Relaxed structures from a DFT study of these cases:
- tetrakis(dimethylamido)hafnium adsorbed on a full inhibitor layer of ethanol (bound by EtOH → C2H5O* + ½ H2; 5.4 per nm²) on bare Co(0001)
- the reaction Hf(NMe2)4 → C8H23HfN4* + H* (by C-H scission; Hf(NMe2)4 = tetrakis(dimethylamido)hafnium) at a full inhibitor layer of ethanol (bound by EtOH → C2H5O* + ½ H2; 5.4 per nm²) on bare Co(0001)
- the reaction [C2H5O]* + Hf(NMe2)4 → NMe2* + [C2H5O]Hf(NMe2)3 (Hf(NMe2)4 = tetrakis(dimethylamido)hafnium) at a full inhibitor layer of ethanol (bound by EtOH → C2H5O* + ½ H2; 5.4 per nm²) on bare Co(0001)
- tetrakis(dimethylamido)hafnium adsorbed on a full inhibitor layer of ethanol (bound by EtOH → C2H5O* + ½ H2; 5.4 per nm²), less one molecule per cell, on bare Co(0001)
- the reaction Hf(NMe2)4 → C8H23HfN4* + H* (by C-H scission; Hf(NMe2)4 = tetrakis(dimethylamido)hafnium) at a full inhibitor layer of ethanol (bound by EtOH → C2H5O* + ½ H2; 5.4 per nm²), less one molecule per cell, on bare Co(0001)
- the reaction [C2H5O]* + Hf(NMe2)4 → NMe2* + [C2H5O]Hf(NMe2)3 (Hf(NMe2)4 = tetrakis(dimethylamido)hafnium) at a full inhibitor layer of ethanol (bound by EtOH → C2H5O* + ½ H2; 5.4 per nm²), less one molecule per cell, on bare Co(0001)
- the reaction Hf(NMe2)4 → Hf(NMe2)3* + NMe2* (Hf(NMe2)4 = tetrakis(dimethylamido)hafnium) at a full inhibitor layer of ethanol (bound by EtOH → C2H5O* + ½ H2; 5.4 per nm²), less one molecule per cell, on bare Co(0001)

They can include metastable forms and reference structures, such as a clean host or a free molecule. Learned potentials proposed many of the starting structures, and made any amorphous part.

A slab (C14Co112H35O7, net moment 202.5 μB), relaxed in r2SCAN+rVV10 with the first 56 atoms held:
168
Lattice="13.0347 0 0 -6.5174 11.2884 0 0 0 25" pbc="T T F"
Co 3.724 0.537 6
Co 10.242 0.537 6
Co -0.466 1.344 6
Co 6.052 1.344 6
Co 1.862 2.15 6
Co 8.38 2.15 6
Co 4.19 2.957 6
Co 10.707 2.957 6
Co 0 3.763 6
Co 6.517 3.763 6
Co 2.328 4.569 6
Co 8.845 4.569 6
Co -1.862 5.375 6
Co 4.655 5.375 6
Co 0.465 6.182 6
Co 6.983 6.182 6
Co -3.724 6.988 6
Co 2.793 6.988 6
Co -1.397 7.794 6
Co 5.121 7.794 6
Co 0.931 8.601 6
Co 7.448 8.601 6
Co -3.259 9.407 6
Co 3.259 9.407 6
Co -0.931 10.213 6
Co 5.586 10.213 6
Co -5.121 11.02 6
Co 1.397 11.02 6
Co 5.121 0.269 8.001
Co 11.638 0.269 8.001
Co 0.931 1.075 8.001
Co 7.448 1.075 8.001
Co 3.259 1.881 8.001
Co 9.776 1.881 8.001
Co -0.931 2.688 8.001
Co 5.586 2.688 8.001
Co 1.397 3.494 8.001
Co 7.914 3.494 8.001
Co 3.724 4.3 8.001
Co 10.242 4.3 8.001
Co -0.465 5.107 8.001
Co 6.052 5.107 8.001
Co 1.862 5.913 8.001
Co 8.38 5.913 8.001
Co -2.328 6.719 8.001
Co 4.19 6.719 8.001
Co 0 7.526 8.001
Co 6.517 7.526 8.001
Co -4.19 8.332 8.001
Co 2.328 8.332 8.001
Co -1.862 9.138 8.001
Co 4.655 9.138 8.001
Co 0.466 9.945 8.001
Co 6.983 9.945 8.001
Co -3.724 10.751 8.001
Co 2.793 10.751 8.001
Co 3.716 0.565 10.045
Co 6.06 1.36 10.011
Co 8.4 2.153 10.047
Co 6.531 3.791 10.038
Co 0.452 6.208 10.033
Co -3.705 6.987 10.035
Co 2.819 6.994 10.041
Co 7.459 8.605 10.041
Co -3.23 9.437 10.039
Co 1.41 11.024 10.044
Co 10.263 0.552 10.068
Co -0.444 1.338 10.07
Co 1.867 2.149 10.13
Co 4.196 2.964 10.085
Co 10.724 2.963 10.061
Co 0.026 3.782 10.052
Co 2.342 4.564 10.064
Co 8.87 4.577 10.054
Co -1.845 5.376 10.064
Co 4.67 5.391 10.05
Co 6.992 6.189 10.059
Co -1.389 7.809 10.101
Co 5.142 7.795 10.105
Co 0.949 8.614 10.078
Co 3.282 9.433 10.071
Co -0.918 10.222 10.077
Co 5.588 10.228 10.063
Co -5.105 11.031 10.063
Co 5.103 0.327 11.936
Co 7.402 1.081 11.944
Co -0.882 2.696 11.938
Co 5.64 2.703 11.946
Co 7.927 3.477 11.938
Co 1.82 5.928 11.903
Co -4.124 8.344 11.907
Co 11.637 0.266 12.044
Co 9.757 1.934 12.031
Co 10.224 4.261 12.036
Co -0.415 5.122 12.047
Co 8.4 5.902 11.977
Co -2.364 6.75 12.013
Co 6.573 7.577 12.043
Co 2.388 8.332 11.993
Co 4.701 9.124 12.04
Co 6.97 9.913 11.986
Co -3.66 10.756 12.039
Co 2.713 10.756 12.019
Co 0.891 1.089 12.081
Co 3.305 1.918 12.087
Co 1.391 3.503 12.103
Co 3.739 4.335 12.053
Co 6.016 5.071 12.052
Co 4.149 6.704 12.06
Co 0.056 7.561 12.051
Co -1.85 9.15 12.095
Co 0.462 9.981 12.071
O 10.174 0.539 13.4
O -1.875 5.399 13.388
O 7.041 6.159 13.379
O -5.089 10.909 13.412
O 2.824 3.29 13.455
O 3.725 8.141 13.46
O -0.433 8.882 13.474
H -4.845 9.295 14.647
H 1.765 6.943 14.724
H 5.812 10.03 14.731
C -5.111 10.358 14.728
C 9.924 0.689 14.795
H 9.951 2.831 14.804
C -1.947 5.563 14.803
C 7.379 6.012 14.753
C 3.347 8.37 14.813
H 2.709 9.261 14.836
H 8.839 0.631 14.947
C 2.904 3.448 14.868
H 7.755 4.991 14.898
C -0.36 9.049 14.89
H -1.581 10.814 14.904
H -2.123 6.625 15.016
H 8.196 6.711 14.977
H 11.531 2.084 15.061
H 3.936 3.723 15.117
H 0.174 5.666 15.106
H 0.58 9.561 15.123
H -0.489 4.039 15.226
H 2.246 4.275 15.151
H -2.815 5.004 15.168
H -2.469 9.311 15.182
H 3.191 1.371 15.261
H 1.496 1.883 15.265
C 10.467 2.004 15.298
H -4.34 10.85 15.326
H 3.874 11.139 15.32
H 5.376 5.587 15.37
H 3.273 6.303 15.388
C 2.618 7.173 15.369
H -0.326 8.055 15.352
H 4.246 8.59 15.399
C -1.54 9.84 15.399
C 6.564 10.513 15.361
H 12.815 0.279 15.458
C -0.676 5.086 15.466
H 5.823 7.297 15.47
C 2.508 2.169 15.558
C 6.18 6.279 15.626
H 10.336 2.09 16.38
H 2.256 7.37 16.381
H 6.55 10.055 16.354
H -1.461 9.994 16.479
H 2.547 2.284 16.644
H -0.745 5.196 16.552
H 6.435 6.152 16.682

A slab (C22Co112H59HfN4O7, net moment 202.2 μB), relaxed in r2SCAN+rVV10 with the first 56 atoms held:
205
Lattice="13.0347 0 0 -6.5174 11.2884 0 0 0 30" pbc="T T F"
Co 3.724 0.537 6
Co 10.242 0.537 6
Co -0.466 1.344 6
Co 6.052 1.344 6
Co 1.862 2.15 6
Co 8.38 2.15 6
Co 4.19 2.957 6
Co 10.707 2.957 6
Co 0 3.763 6
Co 6.517 3.763 6
Co 2.328 4.569 6
Co 8.845 4.569 6
Co -1.862 5.375 6
Co 4.655 5.375 6
Co 0.465 6.182 6
Co 6.983 6.182 6
Co -3.724 6.988 6
Co 2.793 6.988 6
Co -1.397 7.794 6
Co 5.121 7.794 6
Co 0.931 8.601 6
Co 7.448 8.601 6
Co -3.259 9.407 6
Co 3.259 9.407 6
Co -0.931 10.213 6
Co 5.586 10.213 6
Co -5.121 11.02 6
Co 1.397 11.02 6
Co 5.121 0.269 8.001
Co 11.638 0.269 8.001
Co 0.931 1.075 8.001
Co 7.448 1.075 8.001
Co 3.259 1.881 8.001
Co 9.776 1.881 8.001
Co -0.931 2.688 8.001
Co 5.586 2.688 8.001
Co 1.397 3.494 8.001
Co 7.914 3.494 8.001
Co 3.724 4.3 8.001
Co 10.242 4.3 8.001
Co -0.465 5.107 8.001
Co 6.052 5.107 8.001
Co 1.862 5.913 8.001
Co 8.38 5.913 8.001
Co -2.328 6.719 8.001
Co 4.19 6.719 8.001
Co 0 7.526 8.001
Co 6.517 7.526 8.001
Co -4.19 8.332 8.001
Co 2.328 8.332 8.001
Co -1.862 9.138 8.001
Co 4.655 9.138 8.001
Co 0.466 9.945 8.001
Co 6.983 9.945 8.001
Co -3.724 10.751 8.001
Co 2.793 10.751 8.001
Co 3.702 0.56 10.015
Co -0.452 1.348 10.032
Co 0.025 3.79 10.041
Co 8.865 4.582 10.04
Co 0.455 6.207 10.031
Co -3.708 6.99 10.044
Co -3.235 9.43 10.037
Co -0.908 10.205 10.049
Co 10.25 0.555 10.054
Co 6.084 1.365 10.059
Co 8.397 2.131 10.079
Co 1.865 2.162 10.095
Co 4.221 2.954 10.098
Co 10.715 2.968 10.054
Co 6.513 3.773 10.064
Co 2.348 4.564 10.059
Co -1.848 5.383 10.069
Co 4.668 5.393 10.053
Co 6.99 6.186 10.055
Co 2.82 6.994 10.05
Co -1.394 7.803 10.099
Co 5.136 7.794 10.113
Co 0.958 8.604 10.068
Co 7.456 8.606 10.055
Co 3.278 9.439 10.081
Co 5.594 10.213 10.06
Co -5.116 11.02 10.061
Co 1.4 11.037 10.068
Co 5.055 0.275 11.853
Co -0.875 2.703 11.914
Co 7.956 3.504 11.9
Co 1.813 5.928 11.905
Co -4.132 8.35 11.92
Co 11.635 0.265 11.966
Co 0.884 1.107 12.006
Co 3.28 1.904 12.032
Co 3.736 4.306 12.042
Co 10.229 4.274 12.033
Co -0.42 5.118 12.043
Co 6.005 5.073 12.043
Co 8.395 5.912 11.984
Co -2.365 6.754 12.032
Co 0.045 7.568 12.037
Co 6.565 7.575 12.041
Co 2.39 8.334 12.001
Co 0.488 9.948 12.039
Co 6.954 9.91 12.038
Co -3.689 10.76 12.032
Co 2.726 10.765 12.034
Co 7.41 1.105 12.106
Co 9.801 1.949 12.053
Co 5.642 2.683 12.106
Co 1.399 3.516 12.094
Co 4.145 6.695 12.069
Co 4.685 9.117 12.058
Co -1.864 9.151 12.089
O 10.29 0.529 13.422
O -1.856 5.392 13.411
O 7.046 6.18 13.411
O -5.126 11.067 13.396
O 2.822 3.223 13.473
O 3.705 8.12 13.506
O -0.469 8.871 13.492
N 6.434 1.794 13.814
H 5.275 0.019 14.024
H 7.582 3.517 14.251
C 5.787 0.805 14.597
C 10.851 0.332 14.703
C 7.009 2.721 14.74
H 1.854 6.722 14.726
H 4.76 10.611 14.739
H 11.677 1.041 14.84
H -1.147 3.284 14.799
C -1.851 5.305 14.822
C 7.428 6.278 14.766
C 3.256 8.335 14.83
H 2.527 9.157 14.817
C -5.027 11.235 14.794
H 10.139 3.436 14.939
C 2.97 3.453 14.86
H 1.145 4.566 14.936
H 8.105 7.135 14.872
C -0.443 8.702 14.895
H 2.493 0.34 15.02
H 3.677 4.28 15.004
H 8.004 5.383 15.041
H -2.51 8.166 15.025
H 0.764 0.706 15.111
H -0.048 7.706 15.126
H 6.541 0.223 15.231
H -0.927 5.764 15.198
H -2.697 5.885 15.213
H -4.546 9.187 15.195
H 4.989 1.241 15.273
H 3.418 2.559 15.311
H 6.218 3.229 15.348
C -1.945 3.864 15.268
H 5.639 7.301 15.324
H 0.264 9.427 15.32
H 6.765 9.552 15.282
H -2.215 9.867 15.35
H 7.738 2.215 15.429
C 2.635 7.083 15.403
H 0.982 2.895 15.476
C 1.636 3.769 15.5
H 3.383 6.297 15.502
H 4.104 8.661 15.452
C -1.818 8.861 15.506
C -5.272 9.932 15.519
H 2.386 11.283 15.496
H 5.574 5.56 15.594
C 6.219 6.441 15.657
C 9.82 0.514 15.797
H 9.592 1.568 15.957
H -1.856 3.781 16.357
H 2.194 7.278 16.386
H 1.757 4.095 16.538
H -1.792 8.653 16.581
H -5.188 10.065 16.603
H 10.178 0.093 16.741
H 6.516 6.595 16.7
H 7.173 4.199 17.067
H 3.592 0.45 17.218
Hf 6.317 1.377 17.167
H 2.631 1.933 17.176
H 8.922 4.012 17.231
H 1.64 10.284 17.171
H 0.559 8.972 17.643
C 3.402 1.396 17.739
C 7.961 3.834 17.731
N 4.624 2.176 17.873
H 3.724 4.084 17.948
C 0.946 9.954 17.944
N 7.776 2.429 18.055
N -0.137 10.906 18.137
C 4.395 3.443 18.535
H 9.795 2.096 18.572
H 7.931 4.454 18.638
H 2.987 1.147 18.725
H 5.335 3.976 18.679
H -1.522 9.486 18.87
H 1.518 9.816 18.873
C 8.785 1.966 18.986
H 8.643 0.909 19.213
C -1.041 10.427 19.168
H -1.815 11.16 19.382
H 3.935 3.294 19.522
H 8.74 2.528 19.929
H -0.491 10.234 20.099

A slab (C22Co112H59HfN4O7, net moment 202.3 μB), relaxed in r2SCAN+rVV10 with the first 56 atoms held:
205
Lattice="13.0347 0 0 -6.5174 11.2884 0 0 0 30" pbc="T T F"
Co 3.724 0.537 6
Co 10.242 0.537 6
Co -0.466 1.344 6
Co 6.052 1.344 6
Co 1.862 2.15 6
Co 8.38 2.15 6
Co 4.19 2.957 6
Co 10.707 2.957 6
Co 0 3.763 6
Co 6.517 3.763 6
Co 2.328 4.569 6
Co 8.845 4.569 6
Co -1.862 5.375 6
Co 4.655 5.375 6
Co 0.465 6.182 6
Co 6.983 6.182 6
Co -3.724 6.988 6
Co 2.793 6.988 6
Co -1.397 7.794 6
Co 5.121 7.794 6
Co 0.931 8.601 6
Co 7.448 8.601 6
Co -3.259 9.407 6
Co 3.259 9.407 6
Co -0.931 10.213 6
Co 5.586 10.213 6
Co -5.121 11.02 6
Co 1.397 11.02 6
Co 5.121 0.269 8.001
Co 11.638 0.269 8.001
Co 0.931 1.075 8.001
Co 7.448 1.075 8.001
Co 3.259 1.881 8.001
Co 9.776 1.881 8.001
Co -0.931 2.688 8.001
Co 5.586 2.688 8.001
Co 1.397 3.494 8.001
Co 7.914 3.494 8.001
Co 3.724 4.3 8.001
Co 10.242 4.3 8.001
Co -0.465 5.107 8.001
Co 6.052 5.107 8.001
Co 1.862 5.913 8.001
Co 8.38 5.913 8.001
Co -2.328 6.719 8.001
Co 4.19 6.719 8.001
Co 0 7.526 8.001
Co 6.517 7.526 8.001
Co -4.19 8.332 8.001
Co 2.328 8.332 8.001
Co -1.862 9.138 8.001
Co 4.655 9.138 8.001
Co 0.466 9.945 8.001
Co 6.983 9.945 8.001
Co -3.724 10.751 8.001
Co 2.793 10.751 8.001
Co 3.701 0.558 10.015
Co -0.453 1.346 10.03
Co 0.025 3.789 10.041
Co 8.864 4.58 10.04
Co 0.453 6.205 10.03
Co -3.71 6.988 10.042
Co 2.818 6.993 10.05
Co -3.236 9.429 10.036
Co -0.91 10.204 10.049
Co 10.25 0.553 10.055
Co 6.083 1.364 10.06
Co 8.396 2.13 10.08
Co 1.864 2.16 10.095
Co 4.219 2.952 10.098
Co 10.714 2.966 10.055
Co 6.513 3.772 10.064
Co 2.346 4.563 10.058
Co -1.85 5.381 10.068
Co 4.666 5.391 10.054
Co 6.988 6.185 10.055
Co -1.396 7.801 10.098
Co 5.134 7.792 10.112
Co 0.957 8.602 10.068
Co 7.454 8.605 10.055
Co 3.276 9.438 10.079
Co 5.593 10.212 10.059
Co -5.117 11.018 10.06
Co 1.398 11.036 10.069
Co 5.056 0.273 11.852
Co -0.874 2.702 11.914
Co 7.956 3.503 11.9
Co 1.813 5.927 11.904
Co -4.132 8.349 11.918
Co 11.635 0.265 11.966
Co 0.884 1.104 12.004
Co 3.278 1.902 12.032
Co 3.734 4.308 12.043
Co 10.228 4.272 12.036
Co -0.42 5.116 12.042
Co 6.006 5.072 12.045
Co 8.394 5.911 11.984
Co -2.364 6.752 12.029
Co 0.044 7.566 12.036
Co 6.565 7.574 12.041
Co 2.389 8.334 12.002
Co 0.487 9.946 12.04
Co 6.954 9.909 12.04
Co -3.689 10.758 12.034
Co 2.725 10.764 12.034
Co 7.408 1.105 12.111
Co 9.799 1.949 12.056
Co 5.639 2.685 12.108
Co 1.4 3.515 12.095
Co 4.143 6.694 12.073
Co -1.865 9.149 12.087
Co 4.685 9.117 12.055
O 10.292 0.528 13.421
O -1.856 5.393 13.411
O 7.046 6.182 13.412
O -5.126 11.067 13.397
O 2.823 3.219 13.472
O 3.706 8.122 13.502
O -0.47 8.868 13.489
N 6.42 1.795 13.819
H 5.256 0.02 14.023
H 7.558 3.52 14.27
C 5.77 0.804 14.599
C 10.848 0.341 14.705
H 1.856 6.741 14.747
H 4.762 10.623 14.749
H 11.669 1.056 14.843
C 6.99 2.717 14.753
H -1.161 3.284 14.806
C -1.845 5.312 14.822
C 7.44 6.283 14.763
C 3.275 8.339 14.833
H 2.551 9.166 14.829
C -5.037 11.244 14.794
C 2.969 3.457 14.858
H 10.126 3.455 14.949
H 1.15 4.578 14.92
H 8.111 7.145 14.862
C -0.441 8.703 14.892
H 2.476 0.362 15.024
H 3.68 4.281 14.998
H 8.025 5.392 15.033
H -2.506 8.159 15.026
H 0.742 0.707 15.103
H -0.043 7.71 15.126
H 6.518 0.22 15.234
H -0.915 5.763 15.192
H -2.684 5.903 15.214
H -4.531 9.204 15.219
H 4.97 1.24 15.272
H 3.41 2.564 15.318
C -1.953 3.874 15.274
H 5.651 7.296 15.338
H 0.264 9.433 15.313
H 6.774 9.546 15.277
H -2.217 9.864 15.342
H 7.721 2.212 15.439
H 6.194 3.218 15.363
C 2.651 7.09 15.41
H 4.133 8.657 15.444
H 8.896 0.002 15.488
H 0.977 2.913 15.473
C 1.635 3.784 15.492
H 3.394 6.296 15.491
C -1.816 8.86 15.503
C -5.273 9.941 15.526
H 5.595 5.553 15.602
C 6.237 6.437 15.664
C 9.81 0.525 15.792
H 9.579 1.579 15.945
H -1.862 3.795 16.363
H 2.231 7.285 16.402
H 1.755 4.118 16.527
H -1.789 8.657 16.578
H -5.207 10.085 16.609
H 10.164 0.11 16.741
H 6.54 6.589 16.704
H 7.165 4.202 17.07
H 3.552 0.483 17.222
Hf 6.289 1.393 17.168
H 2.604 1.975 17.203
H 8.913 4.009 17.247
H 1.609 10.3 17.158
H 0.532 8.983 17.628
C 7.947 3.834 17.74
C 3.374 1.426 17.754
N 4.603 2.194 17.888
C 0.915 9.966 17.932
H 3.707 4.102 18.009
N 7.756 2.429 18.061
N -0.17 10.915 18.126
H 9.772 2.094 18.586
C 4.388 3.451 18.575
H 7.913 4.453 18.647
H 2.962 1.169 18.74
H 5.331 3.981 18.709
H -1.564 9.498 18.848
H 1.488 9.828 18.86
C 8.761 1.962 18.995
H 8.616 0.905 19.218
C -1.074 10.432 19.154
H -1.842 11.169 19.378
H 3.946 3.288 19.567
H 8.711 2.522 19.939
H -0.524 10.224 20.082

A slab (C22Co112H59HfN4O7, net moment 202.6 μB), relaxed in r2SCAN+rVV10 with the first 56 atoms held:
205
Lattice="13.0347 0 0 -6.5174 11.2884 0 0 0 30" pbc="T T F"
Co 3.724 0.537 6
Co 10.242 0.537 6
Co -0.466 1.344 6
Co 6.052 1.344 6
Co 1.862 2.15 6
Co 8.38 2.15 6
Co 4.19 2.957 6
Co 10.707 2.957 6
Co 0 3.763 6
Co 6.517 3.763 6
Co 2.328 4.569 6
Co 8.845 4.569 6
Co -1.862 5.375 6
Co 4.655 5.375 6
Co 0.465 6.182 6
Co 6.983 6.182 6
Co -3.724 6.988 6
Co 2.793 6.988 6
Co -1.397 7.794 6
Co 5.121 7.794 6
Co 0.931 8.601 6
Co 7.448 8.601 6
Co -3.259 9.407 6
Co 3.259 9.407 6
Co -0.931 10.213 6
Co 5.586 10.213 6
Co -5.121 11.02 6
Co 1.397 11.02 6
Co 5.121 0.269 8.001
Co 11.638 0.269 8.001
Co 0.931 1.075 8.001
Co 7.448 1.075 8.001
Co 3.259 1.881 8.001
Co 9.776 1.881 8.001
Co -0.931 2.688 8.001
Co 5.586 2.688 8.001
Co 1.397 3.494 8.001
Co 7.914 3.494 8.001
Co 3.724 4.3 8.001
Co 10.242 4.3 8.001
Co -0.465 5.107 8.001
Co 6.052 5.107 8.001
Co 1.862 5.913 8.001
Co 8.38 5.913 8.001
Co -2.328 6.719 8.001
Co 4.19 6.719 8.001
Co 0 7.526 8.001
Co 6.517 7.526 8.001
Co -4.19 8.332 8.001
Co 2.328 8.332 8.001
Co -1.862 9.138 8.001
Co 4.655 9.138 8.001
Co 0.466 9.945 8.001
Co 6.983 9.945 8.001
Co -3.724 10.751 8.001
Co 2.793 10.751 8.001
Co 3.716 0.554 10.028
Co -0.449 1.339 10.045
Co 10.72 2.963 10.044
Co 0.027 3.783 10.039
Co 8.852 4.573 10.042
Co 4.667 5.394 10.044
Co 0.455 6.202 10.024
Co -3.707 6.987 10.041
Co 2.812 6.993 10.041
Co 7.457 8.606 10.044
Co -3.235 9.43 10.039
Co 10.255 0.546 10.054
Co 6.062 1.38 10.07
Co 8.4 2.14 10.072
Co 1.871 2.157 10.089
Co 4.22 2.968 10.114
Co 6.515 3.773 10.082
Co 2.359 4.561 10.069
Co -1.849 5.383 10.061
Co 6.987 6.187 10.052
Co -1.398 7.805 10.092
Co 5.133 7.795 10.105
Co 0.95 8.613 10.067
Co 3.276 9.435 10.075
Co -0.913 10.219 10.071
Co 5.591 10.213 10.059
Co -5.109 11.023 10.065
Co 1.392 11.036 10.059
Co 5.079 0.302 11.919
Co -0.878 2.693 11.914
Co 7.958 3.49 11.937
Co 1.816 5.918 11.902
Co -4.134 8.345 11.912
Co 11.64 0.251 11.996
Co 0.886 1.099 12.028
Co 7.407 1.073 12.027
Co 3.303 1.893 12.007
Co 9.814 1.928 12.018
Co 10.232 4.271 11.998
Co -0.419 5.107 12.029
Co 8.395 5.907 11.971
Co -2.367 6.743 12.034
Co 0.04 7.553 12.014
Co 6.567 7.583 12.031
Co 2.38 8.332 11.99
Co 6.957 9.912 12.016
Co -3.681 10.747 12.035
Co 2.726 10.753 12.021
Co 1.404 3.518 12.075
Co 3.736 4.299 12.123
Co 6.005 5.112 12.052
Co 4.14 6.707 12.051
Co 4.682 9.112 12.062
Co -1.858 9.152 12.078
Co 0.479 9.936 12.067
Co 5.712 2.694 12.218
H 5.15 4.123 13.117
O 10.252 0.51 13.408
O -1.857 5.355 13.393
O 7.072 6.212 13.384
O -5.126 11.022 13.392
O 2.743 3.108 13.458
O 3.676 8.076 13.483
O -0.479 8.81 13.472
H 7.653 1.251 13.803
C 6.941 2.144 13.905
H 4.587 0.752 14.121
H 7.609 2.992 14.136
H -1.122 3.142 14.521
H 1.807 6.537 14.574
H 10.17 3.208 14.726
H -0.561 11.097 14.747
C 10.584 0.268 14.768
C -1.881 5.118 14.793
C 7.364 6.008 14.754
C 3.229 8.124 14.832
H 4.489 10.547 14.838
C -5.185 10.964 14.811
C 5.336 0.693 14.946
C 2.779 3.102 14.881
H 7.853 5.031 14.851
H -2.533 7.862 14.856
C -0.492 8.504 14.863
H -4.614 8.902 14.901
H 2.494 8.934 14.921
H 6.676 9.167 14.92
H -0.062 7.507 15.002
H 0.515 0.324 15.148
H 11.369 0.975 15.061
N 6.122 1.897 15.054
H 0.74 2.515 15.073
C -1.922 3.636 15.076
H 0.984 4.263 15.066
H 8.087 6.77 15.072
H 2.27 0.083 15.211
H 3.186 2.146 15.218
H 3.473 3.882 15.211
H -2.76 5.62 15.215
H -0.987 5.572 15.239
H 3.368 6.011 15.203
H 5.438 5.255 15.309
C 2.624 6.806 15.253
C -5.403 9.549 15.29
H -2.326 9.549 15.313
C 1.39 3.315 15.427
H 5.599 7.015 15.427
C -1.896 8.55 15.417
H 0.163 9.216 15.379
H 2.047 11.056 15.358
H 4.081 8.381 15.477
C 6.112 6.067 15.593
C 9.386 0.412 15.681
H 9.02 1.441 15.683
H 4.756 0.513 15.866
H -1.795 3.429 16.143
H 2.232 6.865 16.273
H 8.837 3.618 16.374
H -5.394 9.504 16.384
H 1.379 3.311 16.518
H -1.906 8.262 16.473
H 9.657 0.144 16.705
H 6.357 5.971 16.653
Hf 6.223 2.302 17.102
H 8.763 5.214 17.125
H -0.716 10.453 17.13
C 8.66 4.135 17.321
H 2.902 4.094 17.628
H 0.905 9.94 17.613
H 4.571 4.645 17.722
H 2.464 1.588 17.818
N 4.349 2.555 17.861
N 7.361 3.802 17.853
C 0.045 10.566 17.902
H 9.47 3.848 18.011
N 6.947 0.661 18.076
C 3.869 3.9 18.109
H 3.846 0.546 18.193
C 3.433 1.547 18.341
H -0.36 10.143 18.835
H 8.809 0.144 18.94
H 7.052 5.577 18.969
C 7.922 0.763 19.148
C 7.105 4.485 19.102
H 3.74 4.094 19.187
H 8.254 1.793 19.282
H 3.227 1.661 19.416
H 6.164 4.153 19.545
H 7.905 4.288 19.832
H 7.506 0.41 20.104
